Relaxed crystal structures

SiS2 (P42/mnm), relaxed in r2SCAN:
{"group": "P4_2/mnm", "cell": {"a": 5.688, "c": 3.294}, "sites": [["Si", "2a", 0, 0, 0], ["S", "4f", 0.3146, 0.3146, 0]]}
